Relaxed structures: amorphous SiO2/HfO2 with an oxide layer of 50% Nd and 50% Rb

Each slab has the added oxide between SiO2 below and HfO2 above. Learned potentials melted, quenched and relaxed it. DFT then relaxed only its middle, for up to 12 steps.

A slab (Hf24Nd4O104Rb4Si24), relaxed in r2SCAN:
160
Lattice="10.5 0 0 0 10.5 0 0 0 29" pbc="T T F"
O 2.196 9.582 5.072
O 3.457 1.497 5.211
O 4.907 9.695 5.23
O 2.229 6.995 5.357
O 3.56 4.339 5.454
O 10.252 8.343 5.587
Si 3.481 10.419 5.642
Si 1.383 8.343 5.791
O 7.583 8.795 5.842
Si 3.714 2.834 6.141
Si 2.72 5.62 6.121
Si 6.082 9.27 6.307
O 9.355 0.16 6.427
O 10.402 2.577 6.352
O 1.267 4.969 6.441
Si 9.071 9.065 6.498
O 5.261 2.635 6.661
O 6.335 0.138 7.122
Si 0.986 3.529 7.115
Si 9.438 1.567 7.208
O 2.467 2.821 7.238
O 5.471 8.047 7.17
O 3.37 10.364 7.282
O 7.912 2.169 7.36
O 3.667 6.087 7.367
O 1.453 8.596 7.397
Si 6.341 1.71 7.477
O 9.073 8.654 8.086
Si 4.519 7.212 8.179
Si 2.511 9.425 8.3
O 0.241 3.894 8.489
O 10.253 1.353 8.602
O 9.43 6.233 8.827
O 3.45 8.221 8.89
O 5.961 1.844 9.072
O 5.312 6.31 9.283
Si 8.999 7.683 9.298
O 1.704 10.293 9.396
Si 10.305 5.017 9.576
O 7.47 7.7 9.825
Si 0.582 0.892 9.913
O 1.061 5.615 10.43
O 10.02 8.231 10.377
Si 6.401 6.717 10.454
Si 6.123 1.137 10.602
O 1.338 2.176 10.575
O 9.308 4.272 10.615
O 4.767 0.241 10.72
O 7.453 0.217 10.827
Nd 4.714 3.988 10.847
O 10.052 0.394 11.049
O 6.929 5.247 10.95
O 6.078 2.444 11.539
O 5.635 7.339 11.679
Si 8.407 4.954 11.772
O 3.222 6.182 11.798
Si 8.701 0.104 11.917
Si 9.849 7.832 11.934
O 3.492 8.751 11.919
Si 1.556 6.012 11.981
O 8.909 6.502 12.028
Si 1.94 2.104 12.119
O 3.317 3.002 12.131
Si 3.919 10.303 12.073
O 2.472 0.544 12.182
O 0.868 7.502 12.373
Si 4.186 7.401 12.471
O 9.012 9.074 12.554
O 8.171 4.197 13.107
O 1.105 5.066 13.128
O 8.379 0.94 13.217
O 4.761 0.16 13.367
O 1.094 2.363 13.415
O 4.462 7.306 13.991
Rb 7.058 6.318 14.481
Nd 4.024 2.04 14.56
Nd 7.634 2.575 14.658
Rb 0.13 0.228 14.859
Rb 2.086 8.137 14.853
Rb 6.631 9.443 14.937
O 5.754 3.935 15
O 3.309 4.272 15.15
Nd 1.042 4.037 15.234
O 9.257 7.147 15.739
O 5.865 1.393 15.79
O 2.25 1.831 15.905
O 9.455 2.505 15.932
Si 4.637 4.544 16.008
O 1.756 6.046 16.422
O 5.093 5.953 16.635
O 4.455 3.512 17.388
O 7.719 0.64 17.605
Hf 9.231 7.324 17.584
O 0.557 8.506 17.631
O 7.367 8.454 17.63
O 0.407 0.678 17.673
O 7.41 3.152 17.695
O 0.711 3.281 17.717
O 3.99 0.724 17.767
Hf 5.883 1.648 17.769
O 3.955 8.144 17.839
Hf 2.144 1.681 17.872
Hf 9.284 1.989 17.88
Hf 2.032 7.083 17.992
Hf 5.87 7.114 18.123
O 7.747 5.973 18.186
O 0.066 6.085 18.592
O 2.548 5.508 19.179
Hf 3.977 9.688 19.23
Hf 7.618 9.79 19.242
O 5.823 0.262 19.331
Hf 4.088 4.232 19.315
Hf 0.726 4.425 19.31
Hf 7.366 4.356 19.256
Hf 0.446 9.755 19.271
O 2.217 0.28 19.432
O 5.588 5.554 19.398
O 9.276 0.508 19.56
O 9.285 3.412 19.581
O 2.404 2.988 19.669
O 5.754 2.984 19.712
O 9.234 8.406 19.654
O 2.192 8.312 19.778
O 5.773 8.297 19.764
O 0.527 4.226 21.395
O 4.026 4.225 21.396
O 7.528 4.227 21.395
O 0.526 9.474 21.377
O 4.023 9.473 21.376
O 7.525 9.474 21.378
O 0.528 1.703 21.586
O 4.031 1.7 21.585
O 7.53 1.703 21.587
O 0.527 6.948 21.578
O 4.028 6.949 21.579
O 7.527 6.948 21.578
Hf 2.28 2.817 21.881
Hf 5.779 2.817 21.882
Hf 9.278 2.819 21.881
Hf 2.278 8.066 21.861
Hf 5.778 8.065 21.861
Hf 9.278 8.064 21.861
Hf 0.529 0.228 22.964
Hf 4.029 0.227 22.964
Hf 7.529 0.228 22.966
Hf 0.527 5.484 22.974
Hf 4.027 5.485 22.975
Hf 7.527 5.485 22.976
O 2.276 4.193 23.35
O 5.777 4.193 23.35
O 2.279 9.44 23.329
O 5.776 9.439 23.328
O 9.281 9.438 23.329
O 2.279 1.378 23.401
O 5.781 1.377 23.403
O 9.279 1.377 23.403
O 9.276 4.193 23.35
O 2.276 6.634 23.395
O 5.777 6.635 23.396
O 9.277 6.634 23.396

A slab (Hf24Nd4O104Rb4Si24), relaxed in r2SCAN:
160
Lattice="10.5 0 0 0 10.5 0 0 0 29" pbc="T T F"
O 2.8 1.732 5.079
O 3.78 4.45 5.173
O 2.109 9.531 5.312
O 5.702 6.305 5.427
O 2.849 6.98 5.504
Si 4.111 5.93 5.823
Si 3.501 2.99 5.862
O 8.087 7.658 5.898
Si 2.239 0.499 6.01
O 0.204 7.961 6.21
Si 1.842 8.138 6.153
O 8.111 5.045 6.3
Si 7.133 6.383 6.3
O 0.777 1.049 6.437
O 4.866 2.257 6.352
O 9.102 10.183 6.415
O 8.94 2.442 6.725
Si 9.228 8.556 6.667
Si 9.775 1.052 7.024
O 2.535 3.349 7.126
O 3.264 0.193 7.291
Si 8.142 3.76 7.325
O 4.159 5.885 7.447
O 6.579 3.515 7.603
O 2.259 8.384 7.722
Si 5.511 2.351 7.826
O 6.653 6.576 7.842
O 4.837 8.443 7.856
Si 3.508 9.333 8.185
Si 5.133 6.892 8.29
O 8.918 8.432 8.258
O 6.283 1.079 8.472
O 9.939 0.973 8.644
Si 2.794 3.078 8.695
O 8.663 4.085 8.836
O 4.367 2.756 8.895
O 1.863 1.841 9.108
Rb 0.611 6.365 9.341
O 2.448 4.281 9.723
O 3.6 9.819 9.673
Si 0.577 1.17 9.786
O 5.013 6.608 9.847
Si 8.48 8.627 9.852
Si 6.766 0.846 9.993
O 7.715 10.034 10.05
Si 7.948 3.759 10.309
O 7.561 7.355 10.298
O 0.97 10.21 10.292
O 7.537 2.208 10.379
O 6.74 4.813 10.485
Si 6.345 6.357 10.745
O 5.5 0.728 10.948
O 9.717 8.525 10.909
O 10.472 2.057 10.969
Si 4.27 10.159 11.126
Si 2.339 4.265 11.406
O 1.7 8.035 11.526
O 5.062 8.781 11.475
O 8.832 3.976 11.637
Si 0.607 9.267 11.562
O 0.739 4.472 11.655
O 2.899 5.732 11.806
O 3.204 0.142 12.138
Si 10.247 3.242 12.073
O 2.905 3.024 12.162
O 6.003 6.575 12.307
Si 2.403 7.045 12.618
Si 5.24 7.969 12.857
O 0.442 9.974 12.968
Rb 8.646 6.931 13.39
O 3.753 7.521 13.369
O 10.342 2.634 13.534
Nd 2.125 1.249 13.747
O 1.239 6.774 13.715
O 6.103 8.707 13.935
Rb 8.265 0.211 13.989
Rb 4.621 4.47 14.006
O 1.756 4.344 14.824
O 2.978 10.014 14.941
Si 1.188 5.794 15.067
O 10.099 5.684 15.524
O 5.906 1.322 15.595
O 9.552 8.489 15.564
Nd 1.215 8.974 15.95
Nd 5.073 9.627 15.86
Nd 10.407 3.189 15.982
O 7.182 6.621 16.021
O 2.011 6.723 16.141
O 9.087 1.344 16.262
O 1.689 1.697 16.275
O 5.483 4.419 16.449
Hf 8.953 7.03 16.736
Hf 6.069 2.636 16.987
O 4.896 7.778 17.325
O 7.738 4.096 17.537
Hf 6.005 6.073 17.612
O 7.639 9.471 17.699
O 3.64 9.968 17.705
O 0.769 4.516 17.766
O 0.598 10.299 17.884
Hf 8.844 0.541 17.99
Hf 2.462 1.018 18.005
O 4.309 2.3 18.012
O 0.246 7.518 18.008
O 3.86 5.351 18.149
Hf 2.008 6.106 18.137
O 7.185 1.693 18.526
O 7.915 6.836 18.498
O 9.659 2.205 19.015
Hf 4.237 8.648 19.245
O 2.415 7.651 19.342
O 2.209 2.408 19.417
Hf 7.832 3.459 19.367
Hf 3.923 3.759 19.367
Hf 0.712 8.942 19.431
Hf 0.523 3.561 19.513
Hf 7.332 8.521 19.467
O 5.692 7.262 19.596
O 5.892 4.298 19.662
O 9.271 9.709 19.828
O 2.172 4.899 19.943
O 5.777 9.853 19.889
O 2.29 10.158 19.892
O 9.36 4.684 19.969
O 0.555 3.545 21.556
O 4.055 3.544 21.553
O 7.555 3.543 21.555
O 0.554 8.794 21.553
O 4.056 8.792 21.553
O 7.554 8.793 21.554
O 4.055 0.82 21.749
O 0.556 6.072 21.747
O 0.555 0.821 21.75
O 7.556 0.821 21.751
O 4.055 6.071 21.751
O 7.556 6.07 21.75
Hf 2.304 4.958 22.038
Hf 5.805 4.958 22.038
Hf 9.306 4.958 22.038
Hf 2.304 10.208 22.035
Hf 5.805 10.207 22.038
Hf 9.304 10.209 22.038
Hf 0.555 2.294 23.139
Hf 4.055 2.294 23.137
Hf 7.555 2.295 23.139
Hf 0.556 7.543 23.136
Hf 4.056 7.544 23.138
Hf 7.557 7.543 23.138
O 2.308 3.588 23.511
O 5.801 3.588 23.511
O 9.302 3.59 23.513
O 2.303 8.838 23.509
O 5.805 8.838 23.511
O 9.304 8.838 23.511
O 2.304 1.147 23.561
O 5.805 1.148 23.562
O 9.306 1.149 23.563
O 2.304 6.398 23.563
O 5.806 6.398 23.563
O 9.308 6.397 23.563

A slab (Hf24Nd4O104Rb4Si24), relaxed in r2SCAN:
160
Lattice="10.5 0 0 0 10.5 0 0 0 30" pbc="T T F"
O 2.996 5.014 5.364
O 5.246 6.572 5.705
O 5.366 3.873 5.765
Si 4.455 5.193 6.067
O 0.257 4.085 6.329
O 7.318 8.254 6.3
Si 1.819 4.564 6.432
O 7.016 1.911 6.504
O 10.146 8.079 6.654
Si 5.887 7.631 6.79
O 3.101 0.407 6.886
Si 5.922 2.995 7.025
O 2.465 3.141 6.953
O 4.772 8.794 7.043
O 1.563 6.036 7.096
Si 8.675 8.676 7.138
O 8.685 10.321 7.186
Si 8.118 1.306 7.538
Si 0.922 7.451 7.534
O 2.119 8.527 7.472
Si 3.167 1.871 7.634
O 9.255 2.443 7.649
Si 3.418 9.474 7.619
O 4.248 5.209 7.725
O 4.739 2.2 7.782
Si 10.026 3.853 7.782
O 6.521 4.073 8.116
O 9.201 5.213 8.183
O 6.17 6.789 8.163
Si 5.619 5.339 8.636
O 8.483 7.932 8.563
O 0.644 3.569 8.936
O 7.323 1.287 8.953
O 0.328 7.123 9.028
O 2.486 1.594 9.089
Si 9.276 6.598 9.082
O 3.622 9.763 9.221
Si 2.703 0.345 10.081
O 5.364 5.36 10.194
Si 7.744 0.939 10.472
Si 0.711 3.853 10.545
O 8.977 6.36 10.63
O 1.268 10.256 10.611
O 9.382 1.101 10.656
O 1.469 5.177 10.889
O 7.378 9.913 10.943
O 1.488 2.557 11.197
O 9.698 3.745 11.206
O 6.851 1.993 11.277
O 3.959 3.45 11.302
O 3.479 0.881 11.422
Si 10.495 0.292 11.537
Si 4.803 4.806 11.622
Nd 2.165 7.227 11.578
Si 2.949 2.387 11.882
O 9.72 9.472 12.015
Si 9.211 6.688 12.223
Si 8.11 9.354 12.334
O 3.962 5.926 12.357
O 6.068 4.213 12.469
O 8.013 7.744 12.564
Si 6.567 2.657 12.726
O 0.185 7.089 12.724
Si 9.277 3.88 12.765
O 0.397 0.976 12.968
O 8.764 5.372 13.083
O 2.861 8.721 13.087
O 8.109 2.888 13.316
O 2.581 2.409 13.48
Nd 4.912 9.977 13.519
O 5.57 1.824 13.622
O 0.126 3.568 13.623
O 7.527 10.16 13.55
Si 0.971 2.201 13.875
O 5.74 8.282 14.646
Rb 5.702 5.496 14.859
Nd 1.815 8.38 15.209
O 0.939 1.967 15.44
O 3.644 9.947 15.508
Rb 8.442 7.973 15.603
Rb 8.338 1.347 15.68
Rb 2.162 4.822 15.74
O 3.454 7.19 15.983
Hf 4.952 8.431 16.41
Nd 2.743 1.168 16.57
O 0.586 6.836 16.712
O 6.08 10.232 16.741
O 1.15 9.937 16.915
O 5.189 2.418 17.021
O 6.34 7.1 17.105
Si 5.633 0.941 17.648
O 4.242 0.741 18.506
O 1.652 4.657 18.53
O 1.707 1.525 18.623
O 6.849 1.508 18.572
O 9.655 4.735 18.634
O 6.951 4.819 18.615
Hf 0.388 6.424 18.578
O 4.458 8.174 18.569
O 9.64 1.385 18.667
O 4.396 4.879 18.664
O 9.873 8.39 18.685
Hf 0.397 10.217 18.729
Hf 5.703 6.511 18.854
Hf 5.771 3.288 18.966
Hf 0.467 3.096 19.179
O 2.012 6.808 19.813
O 1.977 9.856 19.905
Hf 2.993 4.912 20.121
O 7.259 6.82 20.097
O 7.34 9.934 20.061
Hf 3.15 1.212 20.204
Hf 8.22 1.229 20.183
Hf 8.347 4.877 20.176
Hf 3.365 8.382 20.206
Hf 8.545 8.409 20.257
O 7.21 3.095 20.432
O 4.45 2.946 20.495
O 1.938 3.125 20.544
O 9.745 6.502 20.621
O 9.696 3.128 20.703
O 4.445 6.545 20.682
O 9.799 10.165 20.671
O 4.348 10.115 20.787
O 3.295 1.34 22.327
O 8.546 1.34 22.316
O 3.296 4.819 22.325
O 8.547 4.818 22.317
O 3.308 8.329 22.322
O 8.559 8.329 22.312
O 0.576 1.331 22.522
O 5.824 1.331 22.521
O 0.576 4.824 22.523
O 5.825 4.824 22.521
O 0.587 8.327 22.513
O 5.835 8.328 22.509
Hf 4.708 3.078 22.813
Hf 9.959 3.077 22.806
Hf 4.72 6.577 22.803
Hf 9.972 6.575 22.799
Hf 4.719 10.078 22.805
Hf 9.972 10.078 22.797
Hf 2.05 1.328 23.913
Hf 7.303 1.329 23.905
Hf 2.051 4.824 23.912
Hf 7.303 4.824 23.905
Hf 2.057 8.326 23.906
Hf 7.309 8.327 23.897
O 0.902 3.077 24.335
O 3.346 3.079 24.294
O 6.154 3.078 24.334
O 8.596 3.078 24.285
O 0.913 6.58 24.33
O 3.354 6.576 24.276
O 6.164 6.582 24.326
O 8.604 6.576 24.268
O 0.912 10.074 24.329
O 3.353 10.08 24.277
O 6.165 10.075 24.327
O 8.604 10.08 24.266

A slab (Hf24Nd4O104Rb4Si24), relaxed in r2SCAN:
160
Lattice="10.5 0 0 0 10.5 0 0 0 29" pbc="T T F"
O 10.183 8.895 5.007
O 0.717 1.18 5.23
O 9.416 6.224 5.278
O 10.373 3.712 5.356
O 7.665 4.291 5.627
O 4.187 0.811 5.725
Si 0.645 10.102 5.702
O 5.076 3.48 5.77
Si 9.2 7.764 5.773
O 7.568 8.087 5.826
O 2.51 2.918 5.907
Si 9.216 4.729 5.931
O 2.205 9.547 5.858
Si 0.905 2.618 6.032
O 4.89 8.663 6.18
Si 3.995 2.358 6.299
O 5.842 6.102 6.337
Si 6.223 4.49 6.375
Si 3.746 9.859 6.398
Si 6.169 7.696 6.635
O 10.27 10.38 7.035
O 9.73 7.758 7.307
O 9.373 4.705 7.562
O 0.59 2.769 7.652
O 4.166 2.169 7.919
O 6.368 3.982 7.903
Si 9.988 9.17 8.049
O 3.679 10.112 8.018
O 6.127 0.39 8.2
O 6.428 7.874 8.259
Si 10.389 3.931 8.574
Si 4.596 0.791 8.681
O 0.977 9.071 8.669
O 8.571 9.499 8.726
O 8.439 1.45 8.984
Si 7.469 0.137 9.092
O 0.696 5.248 9.113
Si 6.63 4.316 9.453
O 5.915 5.727 9.702
Si 6.153 7.314 9.776
O 10.334 2.904 9.948
O 8.12 4.315 10.128
Si 9.539 1.488 10.17
O 5.859 3.139 10.175
O 4.351 1.092 10.255
Si 1.065 9.295 10.273
O 0.003 0.158 10.422
Si 0.751 6.079 10.527
O 4.782 7.808 10.557
O 6.999 10.451 10.64
O 7.425 7.627 10.744
O 0.975 7.691 10.665
O 2.317 9.877 11.066
Si 4.92 2.333 11.163
O 9.813 5.938 11.211
O 1.909 5.23 11.267
O 8.72 1.579 11.573
Si 8.742 4.785 11.604
O 3.791 3.356 11.727
Si 7.317 0.798 12.024
Si 4.519 7.501 12.149
O 5.96 1.739 12.275
Si 3.009 4.698 12.334
O 7.55 5.568 12.382
Si 7.484 7.209 12.35
O 3.961 6.005 12.535
O 9.489 3.817 12.615
Nd 0.791 2.453 12.737
Si 2.404 9.749 12.723
O 5.965 7.543 12.861
O 3.636 8.635 12.901
O 1.049 9.123 13.296
O 7.602 0.078 13.388
O 2.671 0.716 13.356
O 8.535 7.831 13.356
O 2.196 4.109 13.583
Nd 9.556 9.668 14.45
O 10.456 1.407 14.454
Rb 9.695 5.585 14.819
Rb 5.805 1.621 15.219
Rb 6.078 8.639 15.21
Rb 2.503 7.499 15.472
Nd 2.14 0.969 15.775
O 7.82 4.016 16.129
O 0.762 9.791 16.201
O 3.969 10.106 16.17
O 8.049 10.315 16.224
Nd 9.105 2.148 16.287
O 0.436 3.41 16.581
O 2.793 3.226 17.945
O 9.591 5.661 17.945
O 6.051 8.603 17.906
O 5.958 0.604 18.011
Hf 7.644 4.683 17.961
O 2.556 5.751 17.999
O 5.865 5.858 17.956
O 2.489 8.505 18.001
O 9.465 8.502 17.963
O 2.391 0.565 18.073
O 9.672 0.62 18.077
Hf 4.239 9.739 18.143
Hf 0.923 4.466 18.186
Hf 7.772 9.791 18.167
O 6.044 3.355 18.333
Hf 0.728 9.624 18.269
O 8.65 3.075 18.612
Hf 4.308 4.466 18.567
Hf 9.49 7.069 19.507
Hf 6.037 7.221 19.521
Hf 5.885 1.774 19.587
Hf 2.528 1.887 19.572
O 0.777 3.006 19.58
Hf 2.491 7.145 19.553
Hf 9.641 1.764 19.681
O 4.276 8.25 19.706
O 0.72 8.209 19.779
O 7.764 8.299 19.756
O 4.239 0.494 19.949
O 7.735 5.724 19.938
O 7.748 0.681 19.962
O 4.222 3.025 20.006
O 0.776 5.705 19.996
O 0.798 0.458 20.066
O 4.233 5.75 20.074
O 2.503 1.643 21.696
O 6.003 1.64 21.697
O 9.509 1.645 21.698
O 2.502 6.892 21.695
O 6.006 6.889 21.692
O 9.514 6.894 21.696
O 2.5 4.365 21.893
O 6.002 4.362 21.89
O 9.503 4.365 21.889
O 2.504 9.615 21.896
O 6.003 9.612 21.89
O 9.505 9.615 21.895
Hf 0.754 0.23 22.182
Hf 4.253 0.228 22.181
Hf 7.753 0.227 22.182
Hf 0.752 5.482 22.179
Hf 4.251 5.477 22.175
Hf 7.752 5.477 22.177
Hf 2.499 2.892 23.282
Hf 6 2.891 23.281
Hf 9.503 2.894 23.282
Hf 2.504 8.141 23.282
Hf 6.003 8.139 23.279
Hf 9.506 8.143 23.284
O 4.254 6.844 23.648
O 7.754 6.846 23.648
O 0.753 1.6 23.655
O 4.251 1.595 23.654
O 7.749 1.596 23.653
O 0.749 4.043 23.708
O 4.251 4.037 23.703
O 7.751 4.038 23.704
O 0.753 6.848 23.655
O 0.755 9.291 23.712
O 4.255 9.285 23.706
O 7.752 9.287 23.707

A slab (Hf24Nd4O104Rb4Si24), relaxed in r2SCAN:
160
Lattice="10.5 0 0 0 10.5 0 0 0 29" pbc="T T F"
O 1.71 0.561 5.015
O 2.025 3.406 5.143
O 2.77 6.049 5.405
O 9.518 6.581 5.395
O 8.828 3.955 5.454
O 4.935 7.755 5.518
O 2.35 8.626 5.523
O 10.242 9.147 5.489
Si 1.447 2 5.736
O 10.325 1.927 5.859
Si 1.227 9.735 5.858
O 7.623 1.511 5.964
Si 3.375 7.465 5.973
Si 2.111 4.739 6.119
O 7.717 8.217 6.07
Si 8.882 2.516 6.231
Si 9.522 5.212 6.238
Si 9.323 7.994 6.177
Si 6.15 8.318 6.489
O 0.576 4.932 6.617
O 5.924 9.937 6.582
Si 6.875 0.625 7.13
O 2.175 1.933 7.193
O 3.033 4.495 7.414
O 1.116 10.161 7.448
O 8.635 5.38 7.605
O 3.365 7.484 7.599
O 9.944 7.774 7.683
O 8.842 2.826 7.829
O 5.944 7.46 7.869
O 8.086 10.448 7.975
O 5.98 1.523 8.122
Si 1.67 0.915 8.346
Si 8.258 4.146 8.58
Si 4.543 7.228 8.688
O 6.67 3.954 8.804
O 0.222 1.395 8.896
Si 9.271 0.59 9.011
Si 3.389 4.389 8.983
Si 10.027 8.097 9.245
O 2.784 0.45 9.339
Si 5.84 2.632 9.343
O 4.312 3.106 9.284
O 4.226 5.758 9.322
O 9.73 9.655 9.518
O 2.071 4.054 9.877
O 0.971 7.915 9.973
O 4.637 8.233 9.962
O 8.934 4.135 10.053
O 8.672 1.478 10.216
O 8.886 7.406 10.215
O 7.069 9.234 10.589
Si 3.021 0.476 10.928
O 6.178 2.214 10.882
O 4.584 0.083 11.028
Si 9.167 2.833 11.01
Si 5.459 9.201 10.972
Si 1.821 3.349 11.35
Si 8.453 8.557 11.318
O 2.637 1.922 11.496
O 0.224 2.897 11.454
Si 1.013 8.54 11.505
O 2.037 9.87 11.643
O 9.972 9.075 11.873
O 8.225 2.728 12.332
Si 6.742 1.927 12.463
O 2.26 4.337 12.493
O 1.575 7.524 12.564
O 5.363 8.787 12.557
O 7.112 0.31 12.763
O 7.843 8.217 12.778
Si 6.728 9.299 13.374
Rb 10.17 1.077 13.657
O 5.912 2.448 13.699
Rb 4.815 5.131 13.839
Nd 1.032 5.539 13.959
Nd 2.823 8.982 14.264
O 0.053 3.636 14.77
O 6.725 9.175 14.928
O 4.291 7.643 15.049
O 1.344 7.519 15.269
O 4.139 10.406 15.496
O 1.507 1.166 15.592
O 2.255 4.91 15.743
Hf 1.273 3.048 16.192
Nd 5.24 1.901 16.279
O 5.383 4.246 16.372
Rb 8.337 4.196 16.389
Hf 5.191 8.841 16.399
Rb 9.004 9.47 16.478
Hf 1.708 6.599 17.004
O 6.233 10.415 17.266
O 0.275 5.27 17.458
O 6.117 7.298 17.515
O 3.172 2.253 17.611
O 0.036 2.412 17.57
O 3.467 8.832 17.575
Nd 2.025 0.13 17.754
O 0.376 7.928 17.809
Hf 5.187 5.389 17.918
O 6.923 2.229 18.007
O 3.376 6.336 18.121
O 7.041 5.219 18.76
O 10.406 10.486 18.758
Hf 6.718 0.155 19.177
O 8.131 9.055 19.178
O 4.902 3.911 19.322
Hf 10.473 5.23 19.42
Hf 6.999 7.388 19.432
Hf 10.303 1.962 19.452
Hf 3.65 8.007 19.482
Hf 3.185 2.873 19.568
Hf 7.003 3.317 19.602
O 9.071 3.735 19.573
O 1.444 3.821 19.582
Hf 0.023 8.619 19.598
O 5.453 9.046 19.558
O 1.97 9.119 19.741
O 1.8 1.338 19.949
O 8.399 1.278 20.024
O 5.285 1.361 20.021
O 1.381 6.577 20.012
O 5.148 6.571 20.04
O 8.944 6.644 19.969
O 3.422 2.568 21.642
O 6.922 2.575 21.647
O 10.416 2.572 21.636
O 3.431 7.816 21.637
O 6.937 7.823 21.641
O 10.421 7.818 21.632
O 3.429 0.041 21.829
O 6.927 0.045 21.837
O 10.424 0.044 21.826
O 3.427 5.289 21.838
O 6.926 5.296 21.844
O 10.426 5.29 21.834
Hf 1.675 1.156 22.115
Hf 5.177 1.159 22.128
Hf 8.675 1.163 22.121
Hf 1.676 6.402 22.119
Hf 5.177 6.407 22.126
Hf 8.679 6.411 22.123
Hf 3.423 3.818 23.23
Hf 6.924 3.825 23.234
Hf 10.423 3.819 23.226
Hf 3.429 9.07 23.22
Hf 6.932 9.073 23.226
Hf 10.427 9.072 23.216
O 1.668 2.522 23.59
O 5.17 2.525 23.603
O 8.675 2.53 23.599
O 1.677 7.775 23.585
O 5.182 7.776 23.596
O 8.687 7.779 23.598
O 1.678 10.216 23.64
O 5.177 10.216 23.65
O 8.68 10.223 23.648
O 1.674 4.966 23.653
O 5.171 4.968 23.658
O 8.676 4.973 23.654

A slab (Hf24Nd4O104Rb4Si24), relaxed in r2SCAN:
160
Lattice="10.5 0 0 0 10.5 0 0 0 30" pbc="T T F"
O 8.546 9.016 5.4
O 9.991 1.163 5.597
O 8.214 6.169 5.63
O 1.482 3.083 6.026
O 9.409 3.753 6.043
O 6.736 4.058 6.226
Si 7.879 7.685 6.164
Si 9.007 10.452 6.152
O 2.165 5.665 6.309
O 6.249 7.796 6.319
O 7.59 0.715 6.369
Si 10.462 2.546 6.386
Si 8.198 4.75 6.473
O 4.088 3.887 6.646
O 3.49 7.952 6.613
Si 2.477 4.132 6.794
O 5.176 10.099 6.835
Si 4.969 8.501 7.057
Si 2.273 7.023 7.207
Si 5.566 3.624 7.274
O 0.841 7.789 7.256
Si 6.334 0.602 7.387
O 9.816 9.944 7.477
O 5.664 2.043 7.587
O 8.616 7.689 7.601
O 10.492 2.224 7.969
Si 10.016 8.405 7.978
O 8.33 4.993 8.09
O 2.137 4.033 8.379
O 4.992 8.235 8.646
O 5.89 4.426 8.673
O 2.608 6.528 8.732
O 6.987 0.029 8.752
Si 10.476 1.458 9.405
Si 7.31 4.896 9.354
Si 1.872 5.209 9.473
O 10.374 8.384 9.554
O 1.463 0.824 9.732
O 0.405 5.862 9.83
O 9.274 0.434 9.892
O 6.695 6.383 9.894
Si 5.901 7.826 9.985
Si 7.731 10.344 10.144
O 10.379 2.804 10.305
O 7.175 8.815 10.404
O 8.069 4.229 10.595
Si 0.347 7.284 10.663
O 2.118 4.303 10.855
Si 2.355 0.861 11.12
O 4.646 7.966 11.052
O 3.775 1.628 11.25
O 1.861 7.444 11.295
O 7.193 0.722 11.361
Si 0.926 3.306 11.425
O 2.592 9.83 11.571
O 9.699 7.36 11.79
Si 3.202 8.306 11.832
O 1.411 1.872 12.078
Si 8.799 4.178 12.065
O 10.434 4.254 12.302
O 5.841 2.581 12.55
Si 7.185 1.684 12.661
O 8.41 2.74 12.655
Si 4.331 1.958 12.8
O 8.254 5.444 12.912
Si 8.726 7.025 13.096
O 7.464 7.943 13.342
O 3.557 7.996 13.35
O 4.441 0.597 13.66
O 3.51 2.999 13.702
Rb 10.181 10.152 13.741
O 7.339 0.788 13.981
Rb 5.687 5.153 14.015
Rb 2.014 5.553 14.074
O 9.856 7.128 14.29
Nd 5.508 9.079 14.348
O 9.358 2.428 15.552
Nd 3.304 1.668 15.704
O 1.208 0.487 15.933
O 7.018 3.523 15.932
Si 9.73 6.78 15.898
Hf 7.289 1.385 15.975
O 8.261 6.137 16.15
O 3.779 9.87 16.12
O 0.076 5.354 16.164
O 5.278 7.678 16.276
O 6.701 9.96 16.268
O 4.536 4.539 16.504
Hf 8.769 4.214 16.615
O 10.316 8.012 16.716
O 5.431 1.729 16.792
O 1.68 3.012 16.813
Hf 0.087 1.736 17.004
O 2.412 6.442 17.276
Hf 4.374 6.341 17.373
Nd 1.6 9.27 17.471
Hf 5.139 9.633 17.544
O 8.281 1.606 17.676
Hf 5.862 3.598 17.68
Hf 1.358 4.799 17.884
O 10.122 3.529 18.189
O 0.07 0.3 18.432
O 7.714 4.397 18.381
O 3.612 0.308 18.571
O 4.244 8.048 18.678
O 5.228 5.245 18.886
O 2.634 4.129 19.203
O 0.095 5.739 19.302
O 6.19 10.353 19.293
O 5.488 2.664 19.459
Nd 8.396 0.573 19.695
O 1.394 8.166 19.798
Hf 9.066 4.36 19.858
Hf 4.623 0.809 20.176
Hf 4.227 4.166 20.338
Hf 3.252 7.846 20.357
Rb 1.109 1.791 20.478
Hf 10.097 7.497 20.504
O 9.012 9.088 20.683
O 8.818 2.604 20.773
O 8.716 6.037 20.924
O 3.558 2.363 21.001
O 3.519 5.991 20.968
O 3.637 9.639 20.99
O 4.912 0.699 22.56
O 10.164 0.701 22.569
O 4.91 4.203 22.561
O 10.161 4.204 22.569
O 4.912 7.701 22.56
O 10.163 7.7 22.567
O 2.384 0.706 22.759
O 7.636 0.708 22.759
O 2.382 4.205 22.757
O 7.635 4.207 22.76
O 2.385 7.705 22.759
O 7.637 7.707 22.761
Hf 3.498 2.456 23.044
Hf 3.499 5.955 23.045
Hf 3.5 9.455 23.045
Hf 8.75 2.457 23.051
Hf 8.751 5.956 23.053
Hf 8.752 9.456 23.052
Hf 6.163 0.705 24.145
Hf 6.163 4.205 24.146
Hf 6.163 7.705 24.146
Hf 0.916 0.705 24.152
Hf 0.916 4.205 24.151
Hf 0.915 7.705 24.151
O 4.868 2.454 24.515
O 10.12 2.457 24.524
O 4.87 5.957 24.516
O 10.121 5.957 24.527
O 4.87 9.453 24.518
O 10.122 9.453 24.526
O 2.061 2.456 24.573
O 7.309 2.456 24.573
O 2.063 5.954 24.571
O 7.31 5.955 24.574
O 2.062 9.456 24.571
O 7.31 9.458 24.573
